Relaxed structures from a DFT study of O at the asymmetric 52.2° grain boundary (3 -4 0)/(2 -11 10) (Σ75) in CsCl-type RuAl

They can include metastable forms and reference structures, such as a clean host or a free molecule. Learned potentials proposed many of the starting structures, and made any amorphous part.

A form of the boundary (155 Al, 4 O and 155 Ru atoms), relaxed in r2SCAN:
314
Lattice="8.9491 0 0.0006 -2.983 14.9152 0.0045 1.7259 -1.751 31.6117" pbc="T T T"
Ru -1.492 7.458 0
Ru 1.488 7.46 0.005
Al 2.977 5.364 0.245
Al -0.001 5.365 0.259
Al 5.971 5.36 0.252
Ru 1.492 3.28 0.622
Ru 4.466 3.285 0.626
Ru 7.458 3.28 0.625
Al -0.007 1.198 0.923
Al 2.977 1.199 0.931
Al 5.964 1.202 0.93
Ru -1.494 14.021 1.171
Ru 1.489 14.019 1.168
Ru 4.467 14.021 1.175
Al 0.002 11.927 1.439
Al 2.988 11.931 1.473
Al 5.957 11.932 1.457
Ru -1.491 9.847 1.828
Ru 1.499 9.849 1.827
Ru 4.485 9.848 1.832
Al 0.006 7.757 2.088
Al 3.01 7.757 2.08
Al 5.964 7.754 2.091
Ru 4.478 5.642 2.326
Ru 1.506 5.656 2.332
Ru 7.457 5.65 2.343
Al -0.005 3.578 2.73
Al 2.964 3.571 2.739
Al 5.969 3.573 2.737
Ru 1.466 1.492 3.025
Ru 4.463 1.502 3.034
Ru 7.441 1.498 3.041
Al -0.007 14.322 3.251
Al 2.956 14.316 3.258
Al 5.946 14.31 3.254
Ru -1.49 12.211 3.522
Ru 1.463 12.216 3.532
Ru 4.483 12.218 3.561
Al 0.017 10.145 3.948
Al 3.008 10.158 3.954
Al 5.968 10.15 3.958
Ru 1.543 8.084 4.154
Ru 4.489 8.06 4.207
Ru 7.473 8.067 4.169
Al 0.035 5.973 4.333
Al 3.019 5.948 4.359
Al 5.952 5.962 4.359
Ru 4.462 3.892 4.839
Ru 1.462 3.884 4.856
Ru 7.453 3.918 4.863
Al 2.945 1.836 5.137
Al -0.058 1.82 5.172
Al 5.934 1.836 5.171
Ru 1.462 -0.27 5.313
Ru 4.423 -0.262 5.365
Ru 7.411 -0.293 5.353
Al 2.918 12.541 5.484
Al -0.076 12.519 5.569
Al 6.063 12.509 5.576
Ru -1.458 10.416 6.079
Ru 1.539 10.486 6.106
Ru 4.495 10.452 6.147
Al 0.109 8.37 6.182
Al 3.029 8.363 6.318
Al 5.989 8.376 6.271
Ru 1.554 6.237 6.387
Ru 7.485 6.247 6.401
Ru 4.551 6.237 6.497
Al 2.951 4.142 6.934
Al -0.021 4.149 7.01
Al 5.929 4.141 6.96
Al 8.891 -0.055 7.294
Al 2.862 0.084 7.341
Ru 1.366 2.081 7.348
Ru 4.36 2.151 7.35
Al 5.907 0.085 7.364
Ru 7.383 2.115 7.468
Ru 4.381 12.74 7.477
Ru 1.453 12.876 7.585
Ru -1.478 12.845 7.785
Al 6.052 10.65 8.247
Al 0.091 10.771 8.172
Al 0.083 6.529 8.306
Ru -1.324 8.575 8.287
Al 3.026 10.63 8.334
Al 3.088 6.434 8.387
Ru 6.234 6.365 8.513
Ru 1.536 8.521 8.466
Ru 4.649 8.483 8.513
O 0.247 4.82 8.998
Ru 1.004 0.23 9.529
Al 5.61 13.046 9.493
Ru 2.911 13.416 9.455
Ru 4.93 1.176 9.604
Al 2.537 2.228 9.638
Al 0.302 13.964 9.637
Al 7.421 0.666 9.692
Ru 3.969 4.299 9.699
Ru -0.109 2.834 9.752
Al 6.333 3.311 9.751
O 0.333 11.029 9.975
Al 1.554 4.914 10.302
Ru 7.633 5.496 10.348
Ru 2.727 7.151 10.605
Ru 6.67 8.315 10.593
Al 5.078 6.361 10.656
Al 0.237 7.744 10.684
Ru 1.845 9.831 10.847
Al 4.279 9.105 10.951
Ru 5.811 11.109 11.019
Al -0.831 10.349 11.132
Al 3.416 11.857 11.359
Ru 0.96 12.449 11.411
Al -1.573 13.257 11.518
Ru 4.901 13.964 11.591
Al 5.375 -0.311 11.714
Ru 2.915 0.435 11.673
Al 0.405 1.172 11.826
Ru 6.863 1.834 11.857
Al 4.4 2.516 11.862
Ru 1.948 3.196 11.998
Al 8.411 3.854 12.227
Ru 5.882 4.567 12.214
Al 3.356 5.284 12.405
Ru 0.845 5.994 12.474
Al 7.287 6.706 12.626
Ru 4.783 7.402 12.823
Al 2.29 8.134 12.882
Ru -0.186 8.773 12.924
Al 6.291 9.466 13.043
Ru 3.828 10.172 13.157
Al 1.346 10.83 13.303
Ru -1.136 11.555 13.324
Al 5.357 12.23 13.428
Ru 2.869 12.949 13.577
Al 0.384 13.656 13.616
Ru 0.882 -0.56 13.734
Al 7.338 0.153 13.823
Ru 4.861 0.849 13.893
Al 2.385 1.521 13.972
Ru 8.861 2.216 14.086
Al 6.369 2.906 14.177
Ru 3.88 3.597 14.228
Al 1.391 4.299 14.355
Ru 7.838 5 14.481
Al 5.355 5.66 14.58
Ru 2.848 6.394 14.715
Al 0.352 7.083 14.812
Ru 6.808 7.781 14.929
Al 4.313 8.508 15.09
Ru 1.824 9.17 15.151
Al -0.654 9.865 15.238
Ru 5.822 10.564 15.345
Al 3.338 11.243 15.455
Ru 0.844 11.96 15.525
Al -1.628 12.645 15.609
Ru 4.842 13.345 15.715
Al 5.339 -0.87 15.806
Ru 2.852 -0.171 15.897
Al 9.322 0.529 16.003
Ru 6.85 1.214 16.087
Al 4.356 1.932 16.157
Ru 1.873 2.61 16.267
Al 8.348 3.309 16.374
Ru 5.87 4.005 16.461
Al 3.382 4.666 16.522
Ru 0.886 5.393 16.684
Al 7.342 6.092 16.8
Ru 4.847 6.78 16.897
Al 2.339 7.514 17.032
Ru -0.144 8.174 17.131
Al 6.303 8.876 17.258
Ru 3.814 9.577 17.384
Al 1.325 10.268 17.436
Ru -1.166 10.958 17.526
Al 5.309 11.654 17.64
Ru 2.833 12.325 17.719
Al 0.356 13.021 17.789
Ru 6.812 13.734 17.878
Al 7.31 -0.482 17.997
Ru 4.825 0.225 18.036
Al 2.337 0.944 18.185
Ru 8.83 1.619 18.289
Al 6.348 2.344 18.309
Ru 3.866 3.002 18.455
Al 1.403 3.709 18.569
Ru 7.88 4.401 18.688
Al 5.404 5.04 18.73
Ru 2.912 5.772 18.789
Al 0.408 6.468 18.986
Ru 6.85 7.18 19.139
Al 4.338 7.89 19.207
Ru 1.812 8.608 19.399
Al -0.717 9.32 19.385
Ru 5.747 9.978 19.614
Al 3.294 10.659 19.75
Ru 0.831 11.34 19.755
Al 7.289 12.002 19.786
Ru 4.779 12.739 19.939
Al 2.319 13.485 19.898
Ru 2.793 -0.79 20.022
Al 9.267 -0.083 20.094
Ru 6.734 0.725 20.202
Al 4.279 1.317 20.253
Al 8.525 2.825 20.48
Ru 1.883 2.065 20.593
Al 3.416 4.069 20.661
Ru 5.849 3.343 20.766
Al 7.458 5.43 20.928
Ru 1.024 4.86 21.019
Ru 4.968 6.024 21.007
Al 2.617 6.814 20.956
Ru 0.061 7.678 21.264
Al 6.14 8.26 21.31
O 7.361 2.145 21.638
Ru 3.725 8.875 21.913
Al 1.362 9.863 21.861
Ru 7.803 10.34 21.86
Al 0.273 12.509 21.92
Al 7.393 -0.79 21.975
Al 5.157 10.946 21.974
Ru 2.765 11.999 22.009
Al 2.084 0.129 22.119
Ru 6.69 12.944 22.083
Ru 4.784 -0.242 22.157
O 7.448 8.354 22.615
Ru 3.045 4.691 23.1
Ru 6.158 4.653 23.146
Ru 1.46 6.809 23.099
Al 4.606 6.74 23.225
Al 4.668 2.544 23.278
Ru 9.018 4.599 23.325
Al 7.612 6.645 23.306
Al 7.604 2.403 23.44
Al 1.642 2.524 23.365
Ru 9.172 0.329 23.827
Ru 6.241 0.298 24.027
Ru 3.313 0.434 24.135
Ru 0.311 11.06 24.144
Al 1.787 13.089 24.248
Ru 3.334 11.023 24.262
Ru 6.328 11.093 24.264
Al 4.832 13.09 24.271
Al -1.197 13.229 24.318
Al 7.716 9.026 24.602
Al 1.765 9.034 24.652
Al 4.743 9.033 24.678
Ru 3.144 6.938 25.115
Ru 0.209 6.927 25.211
Ru 6.14 6.938 25.225
Al 1.705 4.798 25.342
Al 4.665 4.811 25.295
Al 7.585 4.804 25.43
Ru 3.199 2.722 25.466
Ru 6.155 2.688 25.506
Ru 9.152 2.758 25.533
Al 1.631 0.666 26.036
Al 7.77 0.656 26.043
Al 4.777 0.633 26.128
Ru 3.271 13.436 26.248
Ru 3.266 -1.448 26.255
Ru 6.232 13.444 26.299
Al 1.76 11.338 26.441
Al 7.753 11.355 26.44
Al 4.749 11.338 26.475
Ru 0.241 9.257 26.75
Ru 3.232 9.283 26.774
Ru 6.233 9.29 26.756
Al 1.743 7.212 27.253
Al 4.675 7.227 27.253
Al 7.66 7.201 27.279
Ru 0.221 5.107 27.443
Ru 3.205 5.115 27.405
Ru 6.151 5.09 27.458
Al 1.726 3.024 27.655
Al 4.686 3.017 27.658
Al 7.677 3.03 27.664
Ru 3.212 0.956 28.051
Ru 6.231 0.958 28.08
Ru 9.184 0.963 28.09
Al 1.748 -1.136 28.359
Al 4.738 -1.142 28.355
Al 7.701 -1.148 28.361
Ru 0.253 11.677 28.571
Ru 3.232 11.672 28.578
Ru 6.229 11.682 28.587
Al 1.725 9.601 28.875
Al 4.73 9.604 28.873
Al 7.7 9.597 28.882
Ru 0.237 7.524 29.269
Ru 3.216 7.532 29.286
Ru 6.188 7.518 29.28
Al 1.73 5.42 29.521
Al 4.685 5.417 29.532
Al 7.688 5.417 29.525
Ru 3.209 3.326 29.78
Ru 6.196 3.325 29.785
Ru 9.185 3.327 29.784
Al 4.706 1.243 30.139
Al 1.737 1.242 30.155
Al 7.692 1.248 30.173
Ru 3.228 -0.847 30.437
Ru 6.205 -0.845 30.444
Ru 9.189 -0.846 30.441
Al 1.73 11.972 30.682
Al 4.717 11.975 30.682
Al 7.701 11.977 30.689
Ru 0.236 9.895 30.988
Ru 3.229 9.889 30.986
Ru 6.202 9.894 30.99
Al 1.723 7.814 31.36
Al 4.718 7.81 31.367
Al 7.695 7.81 31.353
Ru 6.206 5.714 31.607

The clean boundary (155 Al and 155 Ru atoms), relaxed in r2SCAN:
310
Lattice="8.9491 0 0 -2.983 14.9152 0 2.0406 -0.9334 31.5362" pbc="T T T"
Ru -1.492 7.458 0
Ru 1.489 7.462 0.006
Al -0.002 5.368 0.269
Al 2.977 5.365 0.257
Al 5.971 5.362 0.254
Ru 1.483 3.28 0.609
Ru 4.467 3.286 0.613
Ru 7.463 3.284 0.613
Al -0.014 1.193 0.908
Al 2.976 1.2 0.919
Al 5.971 1.202 0.918
Ru -1.494 14.019 1.183
Ru 1.49 14.02 1.171
Ru 4.466 14.018 1.182
Al -0.005 11.924 1.449
Al 2.994 11.929 1.48
Al 5.961 11.934 1.487
Ru -1.495 9.844 1.826
Ru 1.499 9.847 1.824
Ru 4.49 9.849 1.826
Al -0.001 7.756 2.091
Al 3.013 7.754 2.082
Al 5.968 7.752 2.09
Ru 4.486 5.645 2.338
Ru 1.502 5.662 2.344
Ru 7.452 5.654 2.349
Al -0.007 3.583 2.727
Al 2.961 3.572 2.71
Al 5.973 3.572 2.718
Ru 1.455 1.492 2.999
Ru 4.47 1.502 3.004
Ru 7.444 1.492 3.03
Al 0 14.33 3.255
Al 2.963 14.318 3.265
Al 5.934 14.309 3.258
Ru 1.466 12.219 3.531
Ru -1.473 12.224 3.55
Ru 4.472 12.228 3.587
Al -0.005 10.144 3.937
Al 3.023 10.158 3.936
Al 5.98 10.159 3.963
Ru 1.536 8.074 4.146
Ru 4.506 8.064 4.197
Ru 7.463 8.062 4.176
Al 0.006 5.961 4.361
Al 3.039 5.955 4.377
Al 5.967 5.95 4.408
Ru 1.48 3.894 4.838
Ru 4.453 3.864 4.8
Ru 7.447 3.88 4.846
Al 2.932 1.814 5.057
Al 5.936 1.821 5.141
Al -0.04 1.824 5.151
Ru -1.536 14.635 5.305
Ru 4.427 14.614 5.383
Ru 1.453 14.655 5.361
Al 2.851 12.545 5.548
Al 0.008 12.524 5.625
Al 6.068 12.524 5.584
Ru 1.53 10.452 6.019
Ru -1.462 10.452 6.096
Ru 4.513 10.509 6.138
Al 0.073 8.378 6.18
Al 3.056 8.395 6.274
Al 6.011 8.379 6.304
Ru 1.543 6.251 6.391
Ru 4.528 6.227 6.512
Ru 7.526 6.23 6.453
Al 5.885 4.144 6.897
Al 0.013 4.141 6.983
Al 2.956 4.208 6.952
Al 2.864 0.028 7.248
Al 8.886 0.033 7.304
Ru 1.454 2.115 7.316
Ru 4.297 2.155 7.298
Al 5.878 0.131 7.377
Ru 7.385 2.186 7.428
Ru 4.414 12.749 7.521
Ru -1.481 12.884 7.789
Ru 1.477 12.867 7.826
Al 0.11 10.764 8.114
Al 2.977 10.717 8.21
Al 0.168 6.565 8.32
Al 3.03 6.587 8.349
Al 6.104 6.529 8.363
Ru 7.679 8.603 8.393
Ru 1.563 8.65 8.38
Al 6.081 10.689 8.353
Ru 4.599 8.617 8.518
Ru 1.163 0.37 9.477
Ru 4.251 4.687 9.544
Ru 5.677 13.194 9.507
Ru 3.226 13.814 9.512
Ru 5.207 1.637 9.565
Al 2.715 2.568 9.592
Ru 0.161 3.163 9.599
Al 0.656 14.517 9.606
Al 7.647 1.046 9.706
Al 6.652 3.725 9.807
Ru 7.779 6.003 10.244
Al 1.525 5.252 10.269
Ru 2.87 7.459 10.557
Al 0.352 8.1 10.613
Ru 1.941 10.206 10.631
Al 5.294 6.833 10.669
Ru 6.786 8.917 10.654
Al 4.369 9.503 10.899
Al -0.486 10.843 11.062
Ru 6.027 11.506 11.136
Ru 1.148 12.8 11.238
Al 3.582 12.188 11.325
Al -1.311 13.611 11.422
Ru 3.084 0.848 11.623
Ru 5.108 14.369 11.632
Al 5.558 0.124 11.684
Al 0.601 1.594 11.727
Al 4.582 2.92 11.806
Ru 7.053 2.215 11.871
Ru 2.106 3.594 11.956
Al 8.536 4.28 12.092
Ru 6.012 4.973 12.219
Al 3.508 5.668 12.335
Ru 0.983 6.403 12.455
Al 7.417 7.128 12.575
Ru 4.911 7.817 12.816
Al 2.422 8.545 12.791
Ru -0.038 9.177 12.875
Al 6.468 9.854 13.123
Ru 3.994 10.562 13.132
Al 1.506 11.231 13.213
Ru -0.968 11.964 13.296
Al 5.505 12.634 13.485
Ru 3.031 13.35 13.514
Al 0.564 14.04 13.529
Ru 1.047 -0.16 13.653
Al 7.482 0.564 13.859
Ru 5.011 1.254 13.855
Al 2.536 1.925 13.918
Ru 9.015 2.626 14.024
Al 6.523 3.316 14.157
Ru 4.033 3.992 14.183
Al 1.541 4.699 14.301
Ru 7.987 5.402 14.425
Al 5.504 6.062 14.567
Ru 2.995 6.803 14.643
Al 0.5 7.502 14.77
Ru 6.97 8.168 14.919
Al 4.473 8.909 15.086
Ru 1.989 9.573 15.087
Al -0.489 10.266 15.213
Ru 5.981 10.968 15.346
Al 3.493 11.656 15.412
Ru 1.009 12.352 15.46
Al -1.472 13.056 15.585
Ru 4.994 13.756 15.716
Al 5.495 -0.467 15.768
Ru 3.013 0.225 15.82
Al 9.479 0.926 15.951
Ru 6.998 1.63 16.076
Al 4.514 2.326 16.124
Ru 2.026 3.014 16.19
Al 8.496 3.716 16.323
Ru 6.018 4.408 16.449
Al 3.533 5.073 16.45
Ru 1.037 5.814 16.617
Al 7.507 6.48 16.766
Ru 5.012 7.179 16.893
Al 2.503 7.92 16.97
Ru 0.02 8.58 17.111
Al 6.466 9.282 17.235
Ru 3.974 9.99 17.354
Al 1.484 10.666 17.38
Ru -1.008 11.356 17.513
Al 5.471 12.057 17.619
Ru 2.995 12.728 17.681
Al 0.525 13.418 17.677
Ru 6.96 14.142 17.883
Al 7.443 -0.058 18.007
Ru 4.976 0.632 18.022
Al 2.501 1.347 18.051
Ru 8.975 2.018 18.24
Al 6.501 2.75 18.323
Ru 4.013 3.42 18.404
Al 1.538 4.128 18.413
Ru 8.045 4.804 18.661
Al 5.585 5.437 18.745
Ru 3.096 6.164 18.72
Al 0.59 6.854 18.962
Ru 7.024 7.579 19.081
Al 4.499 8.314 19.202
Ru 1.995 9.009 19.317
Al -0.529 9.702 19.444
Ru 5.9 10.387 19.58
Al 3.425 11.062 19.73
Ru 0.953 11.767 19.665
Al 7.405 12.387 19.809
Ru 2.899 -0.387 19.904
Ru 4.923 13.134 19.913
Al 2.449 13.857 19.853
Al 9.318 0.37 20.114
Al 4.425 1.794 20.211
Ru 6.859 1.181 20.298
Ru 1.98 2.476 20.4
Al 8.493 3.139 20.474
Al 3.638 4.479 20.637
Ru 6.066 3.776 20.905
Ru 1.221 5.065 20.882
Al 7.654 5.882 20.923
Al 2.713 7.149 20.867
Ru 5.137 6.523 20.979
Ru 0.228 7.979 21.292
Al 6.482 8.73 21.267
Al 1.355 10.257 21.729
Al 0.36 12.936 21.83
Al 7.351 -0.535 21.93
Ru 7.845 10.819 21.937
Al 5.292 11.413 21.944
Ru 4.781 0.168 22.025
Ru 2.33 0.788 22.03
Ru 3.756 9.294 21.992
Ru 2.8 12.344 21.971
Ru 6.844 13.611 22.059
Ru 3.408 5.364 23.018
Ru 0.328 5.379 23.143
Al 1.926 3.293 23.183
Ru 6.444 5.332 23.156
Al 4.977 7.394 23.187
Al 7.839 7.417 23.216
Al 1.903 7.453 23.173
Al 5.03 3.265 23.326
Al 7.897 3.218 23.423
Ru 6.53 1.115 23.71
Ru 9.488 1.098 23.747
Ru 3.593 1.233 24.015
Ru 0.622 11.795 24.109
Ru 3.71 11.827 24.239
Ru 6.553 11.867 24.221
Al -0.879 13.949 24.233
Al 2.129 13.85 24.159
Al 5.142 13.954 24.288
Al 2.122 9.838 24.639
Al 5.05 9.774 24.585
Al 7.993 9.84 24.553
Ru 3.479 7.754 25.024
Ru 6.464 7.731 25.145
Ru 0.48 7.751 25.083
Al 1.996 5.602 25.232
Al 4.951 5.587 25.262
Ru 3.493 3.472 25.398
Ru 9.469 3.53 25.44
Al 7.934 5.604 25.356
Ru 6.477 3.53 25.517
Al 7.999 1.458 25.911
Al 5.156 1.437 25.988
Al 1.939 1.458 25.952
Ru 6.553 -0.673 26.175
Ru 9.542 -0.654 26.231
Ru 3.58 -0.633 26.153
Al 2.071 12.161 26.395
Al 8.047 12.157 26.386
Al 5.075 12.168 26.479
Ru 0.56 10.102 26.69
Ru 3.554 10.118 26.736
Ru 6.527 10.087 26.698
Al 2.04 8.032 27.129
Al 4.968 8.027 27.159
Al 8.001 8.021 27.175
Ru 3.501 5.918 27.339
Ru 0.544 5.92 27.36
Ru 6.47 5.908 27.39
Al 2.027 3.823 27.574
Al 4.984 3.824 27.6
Al 8.011 3.838 27.6
Ru 3.535 1.753 27.949
Ru 6.541 1.763 28.005
Ru 9.48 1.758 27.986
Al 2.073 -0.327 28.279
Al 5.044 -0.336 28.271
Al 8.006 -0.348 28.281
Ru 0.563 12.49 28.506
Ru 3.536 12.48 28.533
Ru 6.551 12.49 28.537
Al 2.034 10.41 28.819
Al 5.045 10.41 28.826
Al 8.013 10.399 28.809
Ru 0.555 8.327 29.187
Ru 3.521 8.337 29.198
Ru 6.505 8.319 29.193
Al 2.039 6.23 29.446
Al 8.008 6.226 29.445
Al 4.994 6.228 29.454
Ru 3.517 4.133 29.71
Ru 6.508 4.135 29.712
Ru 9.502 4.138 29.71
Al 2.046 2.047 30.049
Al 5.012 2.053 30.056
Al 8.012 2.057 30.087
Ru 3.54 -0.036 30.355
Ru 6.517 -0.039 30.365
Ru 9.5 -0.037 30.354
Al 2.036 12.78 30.618
Al 5.031 12.782 30.617
Al 8.021 12.789 30.628
Ru 0.544 10.698 30.923
Ru 3.54 10.696 30.924
Ru 6.524 10.702 30.927
Al 2.036 8.62 31.282
Al 5.03 8.617 31.279
Al 8.008 8.614 31.268
Ru 6.518 6.52 31.53

The guest in the perfect crystal (72 Al, 1 O and 72 Ru atoms), relaxed in r2SCAN:
145
Lattice="13.3405 0 0 -6.6703 11.9321 0 -2.6681 5.9661 12.0065" pbc="T T T"
Al 11.056 1.493 0.523
Al -2.041 4.491 0.645
Al 4.63 10.427 0.644
Al 4.686 1.494 0.665
Al 4.691 4.498 0.662
Al -1.99 7.445 0.668
Al 4.681 7.473 0.665
Al -1.979 10.423 0.663
O -0.665 1.493 1.332
Ru 2.709 3.008 1.327
Ru 9.302 3.007 1.337
Ru 2.684 5.979 1.334
Ru 9.327 5.977 1.33
Ru -3.986 8.942 1.334
Ru 2.657 8.94 1.33
Ru -3.961 11.912 1.327
Ru 2.632 11.911 1.337
Al 7.326 1.493 2
Al 0.712 4.492 2.02
Al 7.32 4.496 2.001
Al 0.66 7.446 1.999
Al 7.332 7.474 1.996
Al 0.65 10.421 2.002
Al 7.382 10.428 2.019
Al 0.955 1.495 2.142
Ru -1.347 3.02 2.696
Ru 5.342 2.992 2.666
Ru -1.332 5.937 2.669
Ru 5.337 5.984 2.67
Ru -1.333 8.935 2.672
Ru 5.338 8.982 2.667
Ru -1.327 11.926 2.667
Ru 5.324 11.9 2.694
Al 3.35 4.488 3.341
Al 9.985 4.487 3.335
Al -3.325 7.448 3.335
Al 3.346 7.471 3.336
Al -3.321 10.431 3.342
Al 3.315 10.432 3.334
Al 3.29 13.426 3.325
Al -3.293 13.424 3.356
Ru 1.356 3.009 4.034
Ru 7.992 2.988 4.001
Ru 1.348 5.977 4.009
Ru 8.001 5.975 4.001
Ru 1.333 8.944 4.003
Ru 8.017 8.943 4.007
Ru -5.315 11.913 4.033
Ru 1.323 11.928 4.002
Al -0.651 4.488 4.687
Al 6.002 4.482 4.665
Al -0.664 7.449 4.668
Al 6.003 7.47 4.662
Al -0.667 10.435 4.67
Al 6.018 10.434 4.682
Al -0.672 13.423 4.666
Al 6.039 13.429 4.697
Ru 4.009 2.992 5.343
Ru 10.687 2.986 5.311
Ru -2.666 5.971 5.342
Ru 4.007 5.976 5.338
Ru -2.661 8.941 5.339
Ru 4.002 8.95 5.339
Ru -2.66 11.925 5.346
Ru 4.015 11.935 5.308
Al 2.011 4.492 6.023
Al 8.677 4.471 5.992
Al 2.001 7.461 6.01
Al 8.671 7.458 6.003
Al -4.66 10.429 6.017
Al 2.007 10.447 5.999
Al -4.658 13.428 6.014
Al 2.011 13.423 5.994
Ru -0.001 5.971 6.682
Ru 6.67 5.967 6.661
Ru 6.668 8.948 6.668
Ru 0.002 8.951 6.673
Ru 0.004 11.931 6.669
Ru 6.678 11.936 6.673
Ru -6.661 14.924 6.681
Ru 0.003 14.912 6.66
Al -1.998 4.476 7.335
Al 4.672 4.476 7.335
Al -1.997 7.46 7.348
Al 4.671 7.46 7.337
Al -1.995 10.433 7.344
Al 4.668 10.452 7.327
Al -1.997 13.426 7.334
Al 4.67 13.425 7.323
Ru 2.67 5.973 8.011
Ru 9.335 5.961 7.99
Ru -4.004 8.95 7.998
Ru 2.67 8.954 8.002
Ru -3.994 11.937 8.002
Ru 2.671 11.934 7.997
Ru -3.996 14.918 8.01
Ru 2.674 14.914 7.989
Al 7.332 4.462 8.648
Al 0.667 4.482 8.679
Al 0.662 7.462 8.677
Al 7.331 7.457 8.656
Al 0.666 10.438 8.672
Al 7.334 10.456 8.654
Al -5.998 13.427 8.668
Al 0.672 13.424 8.661
Ru 5.335 5.961 9.327
Ru 5.333 8.96 9.325
Ru -1.328 11.935 9.331
Ru 5.334 11.944 9.332
Ru -1.334 14.909 9.333
Ru 5.34 14.914 9.329
Ru -1.343 5.966 9.359
Ru -1.342 8.95 9.362
Al -3.366 7.456 9.973
Al 3.345 7.463 10.005
Al -3.345 10.451 9.988
Al 3.341 10.45 10
Al -3.33 13.415 10.009
Al 3.338 13.436 10.003
Al -3.328 16.403 10.005
Al 3.325 16.398 9.984
Ru 7.988 5.944 10.637
Ru 7.988 8.972 10.638
Ru 1.351 5.965 10.67
Ru 1.35 8.957 10.669
Ru -5.344 11.942 10.663
Ru 1.34 11.941 10.667
Ru -5.328 14.91 10.67
Ru 1.325 14.908 10.661
Al -0.617 7.459 11.346
Al 5.966 7.461 11.315
Al -0.642 10.453 11.337
Al 5.994 10.454 11.329
Al -0.672 13.414 11.335
Al 5.998 13.437 11.336
Al -7.311 16.398 11.335
Al -0.677 16.397 11.33
Ru -2.65 8.985 11.976
Ru 4 8.959 12.004
Ru -2.665 11.904 12.003
Ru 4.006 11.95 11.999
Ru -2.664 14.901 12.001
Ru 4.005 14.948 12.002
Ru -9.32 17.865 11.975
Ru -2.669 17.894 12.005
